Relaxed surfaces of HfPaC2 (R-3m)

Miller indices refer to the conventional cell with roughly a = 3.4 Å, c = 16.9 Å. A slab's termination, or an adsorbate's site, needn't be the most stable one. Unless it was free, the lattice is the bulk crystal's, which may come from another functional.

A (10-14) slab (12 C, 6 Hf and 6 Pa atoms), relaxed in r2SCAN:
24
Lattice="3.4358 0 0 0 6.9291 0 0 0 27.7951" pbc="T T F"
Pa 1.718 1.754 7.748
C 0 0.017 7.882
C 0 3.541 7.896
Hf 1.718 5.299 8.019
C 1.718 1.723 10.154
C 1.718 5.332 10.18
Hf 0 0.067 10.269
Pa 0 3.501 10.298
C 0 0.09 12.574
Hf 1.718 1.728 12.694
Pa 1.718 5.199 12.716
C 0 3.383 12.755
C 1.718 1.728 15.04
Hf 0 3.383 15.101
Pa 0 6.841 15.079
C 1.718 5.021 15.221
Pa 1.718 1.61 17.497
Hf 1.718 5.044 17.526
C 0 3.388 17.642
C 0 6.708 17.615
Hf 0 6.741 19.776
C 1.718 1.57 19.899
C 1.718 5.094 19.913
Pa 0 3.358 20.047
